Relaxed structures from a DFT study of P on O's site in In2O3 (Ia-3)

They can include metastable forms and reference structures, such as a clean host or a free molecule. Learned potentials proposed many of the starting structures, and made any amorphous part.

A periodic cell (In64O95P, charge +1), relaxed in HSE06:
160
Lattice="-10.1395 0 10.1395 -10.1395 0 -10.1395 0 -10.1395 -10.1395" pbc="T T T"
In -10.479 -10.117 -17.758
O -8.91 -9.053 -16.756
O -11.668 -8.819 -16.337
In -10.042 -7.686 -15.486
In -7.567 -9.826 -15.182
O -11.246 -6.607 -14.153
O -13.641 -8.921 -14.124
O -8.989 -8.611 -13.97
O -6.256 -9.025 -13.635
In -14.865 -10.126 -12.683
In -12.663 -7.604 -12.722
In -7.593 -7.61 -12.654
In -10.488 -5.065 -12.692
O -11.33 -9.022 -11.728
O -8.964 -6.196 -11.723
O -14.07 -8.573 -11.361
O -3.967 -8.584 -11.336
O -6.214 -6.628 -11.335
O -11.714 -6.269 -11.314
O -11.254 -3.51 -11.323
O -8.572 -8.951 -11.238
In -10.157 -7.613 -10.492
In -12.663 -9.81 -10.153
In -2.527 -9.802 -10.156
In -7.65 -5.405 -10.142
In -12.668 -4.729 -10.147
In -15.164 -7.604 -9.816
In -5.14 -7.629 -9.824
In -10.152 -2.531 -9.796
O -16.723 -8.964 -9.06
O -3.689 -6.25 -9.12
O -6.65 -8.953 -9.014
O -11.253 -8.636 -8.955
O -1.103 -8.602 -8.976
O -13.606 -6.277 -9.03
O -8.608 -3.872 -9.024
O -11.711 -1.196 -9.02
O -9.084 -6.638 -8.949
O -14.09 -3.506 -8.938
O -13.993 -9.041 -8.593
O -3.881 -9.03 -8.592
O -16.364 -6.184 -8.566
O -6.361 -6.189 -8.577
O -11.351 -3.953 -8.565
O -8.956 -1.101 -8.58
In -2.609 -7.598 -7.693
In -5.402 -10.115 -7.585
In -17.644 -7.697 -7.608
In -12.67 -7.627 -7.599
In -7.65 -7.609 -7.606
In -14.83 -5.071 -7.6
In -9.826 -5.075 -7.599
In -4.839 -5.062 -7.612
In -12.667 -2.52 -7.602
In -7.65 -2.538 -7.605
O -8.961 -9.049 -6.635
O -11.352 -6.202 -6.627
O -16.372 -3.96 -6.64
O -6.363 -3.958 -6.628
O -13.99 -1.087 -6.633
O -16.276 -8.617 -6.253
O -6.218 -8.573 -6.271
O -14.088 -6.635 -6.258
O -4.046 -6.618 -6.286
O -9.085 -3.505 -6.254
O -11.705 -8.969 -6.184
O -8.607 -6.275 -6.178
O -13.612 -3.861 -6.168
O -3.683 -3.79 -6.167
O -11.252 -1.5 -6.249
O -6.662 -1.201 -6.199
O -18.576 -6.375 -6.071
In -10.153 -7.615 -5.406
In -15.17 -2.523 -5.402
In -5.153 -2.495 -5.378
In -7.611 -9.797 -5.068
In -12.668 -5.412 -5.051
In -7.651 -4.735 -5.061
In -12.658 -0.299 -5.077
In -2.657 -5.289 -5.028
In -17.667 -4.701 -5
In -15.188 -7.606 -4.716
In -5.099 -7.593 -4.746
In -10.155 -2.527 -4.713
O -13.637 -8.939 -3.947
O -9.027 -8.577 -3.878
O -11.252 -6.629 -3.864
O -16.746 -6.267 -3.927
O -6.651 -6.257 -3.947
O -11.714 -3.867 -3.898
O -1.587 -3.844 -3.905
O -16.293 -3.479 -3.856
O -6.215 -3.51 -3.859
O -3.975 -1.557 -3.859
O -14.074 -1.535 -3.873
O -8.568 -1.207 -3.944
O -6.26 -9.019 -3.513
O -14.005 -6.179 -3.485
O -3.878 -6.17 -3.507
O -19.088 -3.956 -3.51
O -8.968 -3.953 -3.477
O -11.33 -1.106 -3.49
In -12.672 -7.61 -2.528
In -7.608 -7.614 -2.545
In -15.558 -5.074 -2.521
In -10.495 -5.073 -2.504
In -5.415 -5.063 -2.54
In -17.758 -2.522 -2.537
In -12.676 -2.51 -2.519
In -7.605 -2.545 -2.528
In -2.535 -2.515 -2.512
In -9.785 -0.013 -2.518
In -4.725 -0.001 -2.526
O -11.332 -9.022 -1.577
O -8.949 -6.192 -1.561
O -3.88 -3.955 -1.563
O -14.044 -3.919 -1.598
O -16.41 -1.103 -1.58
O -6.265 -1.123 -1.557
O -6.154 -6.652 -1.216
O -19.175 -1.563 -1.2
O -9.018 -1.568 -1.197
O -8.57 -8.948 -1.126
O -11.714 -6.269 -1.095
O -16.804 -3.876 -1.124
O -6.632 -3.877 -1.103
O -11.291 -3.528 -1.07
O -13.649 -1.189 -1.106
O -3.504 -1.199 -1.103
In -15.257 -2.517 -0.359
In -10.124 -7.61 -0.336
In -5.06 -2.54 -0.335
In -7.545 -5.454 -0.051
In -12.82 -4.767 -0.062
In -17.757 -0.344 -0.011
In -7.588 -0.339 -0.003
In -10.109 -2.502 0.324
O -8.582 -3.857 1.073
O -11.706 -1.293 1.118
O -8.842 -6.727 1.157
O -14.191 -3.484 1.184
O -16.36 -1.565 1.194
O -6.165 -1.549 1.2
O -8.94 -1.128 1.566
O -11.719 -4.212 1.782
In -12.828 -2.475 2.548
In -15.549 -0.016 2.506
In -9.249 -5.132 2.576
In -7.539 -2.471 2.554
In -10.493 -0.035 2.553
P -11.541 -5.436 2.917
O -14.043 -1.049 3.537
O -8.868 -3.457 3.91
O -11.287 -1.618 3.86
O -6.589 -1.178 3.979
In -12.679 -0.345 5.093
In -10.146 -2.554 5.395
O -8.584 -1.201 6.171
O -11.335 -1.113 6.625
In -9.801 -0.001 7.595

A periodic cell (In64O95P, charge +1), relaxed in DD-r2SCAN (23.2% exact exchange):
160
Lattice="-10.079 0 10.079 -10.079 0 -10.079 0 -10.079 -10.079" pbc="T T T"
In -10.417 -10.053 -17.656
O -8.856 -8.998 -16.66
O -11.601 -8.76 -16.24
In -9.983 -7.632 -15.399
In -7.525 -9.764 -15.094
O -11.181 -6.563 -14.07
O -13.561 -8.864 -14.045
O -8.942 -8.555 -13.888
O -6.222 -8.971 -13.555
In -14.777 -10.063 -12.61
In -4.699 -10.077 -12.591
In -12.587 -7.556 -12.648
In -7.549 -7.563 -12.581
In -10.427 -5.032 -12.619
O -11.265 -8.967 -11.661
O -8.91 -6.154 -11.656
O -13.988 -8.519 -11.297
O -3.947 -8.528 -11.272
O -6.176 -6.586 -11.27
O -11.184 -3.486 -11.26
O -8.523 -8.893 -11.171
O -11.646 -6.23 -11.246
In -10.097 -7.564 -10.43
In -12.586 -9.75 -10.095
In -2.513 -9.741 -10.097
In -7.605 -5.37 -10.084
In -12.592 -4.699 -10.089
In -15.073 -7.557 -9.761
In -5.112 -7.582 -9.766
In -10.091 -2.513 -9.74
O -3.664 -6.213 -9.069
O -16.622 -8.908 -9.013
O -6.615 -8.897 -8.963
O -13.525 -6.24 -8.98
O -8.556 -3.844 -8.975
O -11.641 -1.187 -8.972
O -11.182 -8.579 -8.901
O -1.097 -8.546 -8.922
O -9.032 -6.595 -8.896
O -14.009 -3.482 -8.886
O -13.907 -8.989 -8.543
O -3.858 -8.976 -8.544
O -16.269 -6.142 -8.516
O -6.324 -6.147 -8.526
O -11.285 -3.929 -8.516
O -8.9 -1.088 -8.532
In -17.537 -7.651 -7.565
In -12.594 -7.579 -7.555
In -7.605 -7.562 -7.562
In -2.595 -7.548 -7.649
In -14.74 -5.038 -7.556
In -9.768 -5.042 -7.556
In -4.81 -5.029 -7.569
In -12.591 -2.502 -7.559
In -7.605 -2.52 -7.562
In -5.369 -10.052 -7.542
O -8.906 -8.996 -6.597
O -11.286 -6.16 -6.589
O -16.277 -3.937 -6.603
O -6.326 -3.934 -6.591
O -13.904 -1.075 -6.596
O -4.021 -6.576 -6.251
O -16.175 -8.564 -6.219
O -6.178 -8.517 -6.237
O -14.006 -6.594 -6.223
O -9.033 -3.481 -6.221
O -11.181 -1.488 -6.218
O -6.626 -1.192 -6.164
O -11.636 -8.912 -6.145
O -8.555 -6.237 -6.14
O -13.53 -3.833 -6.132
O -3.659 -3.763 -6.131
O -18.459 -6.337 -6.035
In -10.093 -7.567 -5.374
In -15.078 -2.506 -5.371
In -5.124 -2.476 -5.347
In -12.581 -0.293 -5.051
In -7.565 -9.737 -5.039
In -12.592 -5.376 -5.023
In -2.644 -5.254 -5
In -17.56 -4.672 -4.971
In -7.606 -4.705 -5.032
In -15.098 -7.559 -4.689
In -5.068 -7.546 -4.718
In -10.095 -2.508 -4.689
O -13.555 -8.881 -3.927
O -8.976 -8.524 -3.855
O -16.645 -6.23 -3.906
O -6.612 -6.219 -3.929
O -11.644 -3.839 -3.882
O -1.579 -3.816 -3.887
O -13.991 -1.523 -3.851
O -8.518 -1.198 -3.924
O -11.181 -6.587 -3.839
O -16.192 -3.456 -3.832
O -6.177 -3.486 -3.837
O -3.955 -1.547 -3.835
O -6.226 -8.966 -3.492
O -13.919 -6.137 -3.465
O -3.855 -6.13 -3.486
O -18.971 -3.934 -3.491
O -8.913 -3.928 -3.459
O -11.266 -1.092 -3.472
In -9.743 -10.078 -2.532
In -12.596 -7.562 -2.514
In -7.563 -7.565 -2.531
In -15.464 -5.042 -2.506
In -10.432 -5.039 -2.491
In -5.382 -5.029 -2.528
In -17.652 -2.505 -2.525
In -12.599 -2.492 -2.506
In -7.562 -2.527 -2.513
In -2.52 -2.497 -2.499
In -9.728 -0.012 -2.504
O -11.266 -8.969 -1.569
O -8.892 -6.148 -1.555
O -13.958 -3.894 -1.591
O -3.854 -3.931 -1.556
O -16.315 -1.092 -1.574
O -6.232 -1.11 -1.55
O -6.114 -6.611 -1.214
O -19.064 -1.552 -1.198
O -8.971 -1.56 -1.19
O -8.519 -8.89 -1.118
O -11.643 -6.232 -1.085
O -16.704 -3.848 -1.117
O -6.591 -3.848 -1.097
O -11.222 -3.504 -1.073
O -13.568 -1.182 -1.099
O -3.484 -1.19 -1.096
In -15.164 -2.5 -0.359
In -10.064 -7.562 -0.334
In -5.03 -2.521 -0.335
In -7.498 -5.417 -0.054
In -12.74 -4.735 -0.064
In -17.65 -0.34 -0.014
In -7.548 -0.337 -0.003
In -10.054 -2.493 0.327
O -8.789 -6.688 1.147
O -8.522 -3.83 1.06
O -11.639 -1.281 1.106
O -14.102 -3.463 1.177
O -16.258 -1.556 1.186
O -6.125 -1.536 1.192
O -8.887 -1.118 1.557
O -11.624 -4.169 1.757
In -12.749 -2.456 2.53
In -7.492 -2.453 2.537
In -15.456 -0.014 2.488
In -10.43 -0.032 2.536
In -9.181 -5.098 2.557
P -11.462 -5.394 2.893
O -13.958 -1.038 3.516
O -11.218 -1.608 3.832
O -8.815 -3.431 3.883
O -6.548 -1.17 3.957
In -12.604 -0.34 5.061
In -10.086 -2.539 5.359
O -8.533 -1.194 6.129
O -11.269 -1.102 6.583

A periodic cell (In64O95P, charge +1), relaxed in r2SCAN:
160
Lattice="-10.1569 0 10.1569 -10.1569 0 -10.1569 0 -10.1569 -10.1569" pbc="T T T"
In -10.499 -10.13 -17.792
O -8.926 -9.065 -16.791
O -11.693 -8.832 -16.368
In -10.062 -7.69 -15.521
In -7.583 -9.838 -15.211
O -13.666 -8.934 -14.152
O -11.269 -6.615 -14.181
O -9.009 -8.62 -13.997
O -6.268 -9.038 -13.658
In -4.734 -10.155 -12.689
In -14.891 -10.141 -12.707
In -12.684 -7.616 -12.747
In -7.607 -7.621 -12.678
In -10.508 -5.071 -12.717
O -11.351 -9.036 -11.752
O -8.98 -6.204 -11.747
O -14.094 -8.583 -11.383
O -3.975 -8.592 -11.357
O -6.225 -6.638 -11.356
O -8.587 -8.963 -11.259
O -11.737 -6.278 -11.335
O -11.271 -3.513 -11.346
In -10.175 -7.623 -10.512
In -12.684 -9.825 -10.173
In -2.533 -9.815 -10.176
In -7.664 -5.412 -10.162
In -12.69 -4.734 -10.167
In -15.189 -7.615 -9.836
In -5.151 -7.641 -9.84
In -10.17 -2.532 -9.815
O -16.752 -8.977 -9.082
O -3.692 -6.259 -9.136
O -6.668 -8.967 -9.03
O -11.269 -8.645 -8.971
O -1.107 -8.609 -8.993
O -9.1 -6.647 -8.966
O -13.627 -6.286 -9.047
O -8.621 -3.876 -9.043
O -14.115 -3.508 -8.956
O -11.733 -1.194 -9.04
O -14.016 -9.056 -8.608
O -3.889 -9.044 -8.609
O -16.392 -6.191 -8.582
O -6.37 -6.197 -8.591
O -11.371 -3.958 -8.581
O -8.971 -1.098 -8.597
In -2.613 -7.605 -7.709
In -5.411 -10.13 -7.599
In -17.672 -7.708 -7.623
In -12.691 -7.638 -7.613
In -7.665 -7.621 -7.621
In -14.853 -5.077 -7.615
In -9.843 -5.081 -7.614
In -4.848 -5.068 -7.627
In -12.688 -2.522 -7.618
In -7.665 -2.539 -7.621
O -16.4 -3.966 -6.654
O -8.976 -9.063 -6.649
O -11.372 -6.209 -6.642
O -6.374 -3.962 -6.643
O -14.013 -1.086 -6.648
O -16.301 -8.629 -6.265
O -6.229 -8.582 -6.284
O -14.113 -6.646 -6.27
O -4.05 -6.628 -6.297
O -9.102 -3.508 -6.268
O -11.269 -1.502 -6.264
O -11.727 -8.982 -6.194
O -8.62 -6.283 -6.189
O -13.633 -3.865 -6.18
O -3.688 -3.794 -6.18
O -6.68 -1.198 -6.215
O -18.598 -6.386 -6.081
In -10.171 -7.626 -5.416
In -15.195 -2.525 -5.412
In -5.164 -2.494 -5.391
In -7.624 -9.812 -5.078
In -12.689 -5.418 -5.061
In -7.665 -4.74 -5.071
In -12.679 -0.296 -5.089
In -2.665 -5.297 -5.039
In -17.696 -4.707 -5.011
In -5.108 -7.604 -4.755
In -15.215 -7.617 -4.725
In -10.173 -2.528 -4.724
O -13.659 -8.951 -3.956
O -6.665 -6.265 -3.958
O -8.582 -1.206 -3.953
O -9.044 -8.588 -3.886
O -11.269 -6.639 -3.87
O -16.775 -6.276 -3.935
O -11.736 -3.87 -3.909
O -1.593 -3.847 -3.916
O -16.319 -3.48 -3.862
O -6.226 -3.512 -3.869
O -3.983 -1.561 -3.866
O -14.097 -1.536 -3.881
O -6.273 -9.033 -3.519
O -14.028 -6.185 -3.491
O -3.886 -6.18 -3.511
O -19.12 -3.963 -3.519
O -8.983 -3.957 -3.484
O -11.351 -1.102 -3.497
In -9.818 -10.156 -2.552
In -7.621 -7.624 -2.551
In -12.694 -7.62 -2.534
In -15.584 -5.081 -2.526
In -10.513 -5.078 -2.51
In -5.424 -5.068 -2.548
In -17.788 -2.525 -2.544
In -12.696 -2.51 -2.524
In -7.62 -2.546 -2.533
In -2.539 -2.517 -2.518
In -9.802 -0.011 -2.523
O -11.352 -9.036 -1.583
O -8.962 -6.197 -1.568
O -3.885 -3.96 -1.57
O -14.068 -3.922 -1.604
O -16.44 -1.101 -1.587
O -6.278 -1.121 -1.564
O -6.162 -6.664 -1.223
O -19.21 -1.565 -1.206
O -9.038 -1.573 -1.198
O -8.584 -8.96 -1.129
O -11.735 -6.278 -1.095
O -16.835 -3.88 -1.126
O -6.642 -3.88 -1.108
O -11.311 -3.529 -1.077
O -13.673 -1.189 -1.108
O -3.51 -1.197 -1.106
In -15.282 -2.519 -0.362
In -10.141 -7.62 -0.339
In -5.069 -2.541 -0.339
In -7.555 -5.46 -0.054
In -12.839 -4.771 -0.064
In -17.787 -0.343 -0.014
In -7.605 -0.34 -0.004
In -10.13 -2.511 0.331
O -8.582 -3.859 1.067
O -11.731 -1.289 1.117
O -8.857 -6.74 1.155
O -14.209 -3.489 1.184
O -16.386 -1.571 1.193
O -6.173 -1.548 1.2
O -8.957 -1.128 1.571
O -11.71 -4.203 1.773
In -15.577 -0.014 2.506
In -9.256 -5.138 2.575
In -12.848 -2.476 2.55
In -7.549 -2.473 2.555
In -10.512 -0.033 2.556
P -11.551 -5.437 2.923
O -14.069 -1.047 3.543
O -8.885 -3.457 3.912
O -11.308 -1.622 3.864
O -6.6 -1.178 3.986
In -12.702 -0.344 5.1
In -10.165 -2.558 5.401
O -8.599 -1.202 6.178
O -11.354 -1.113 6.636
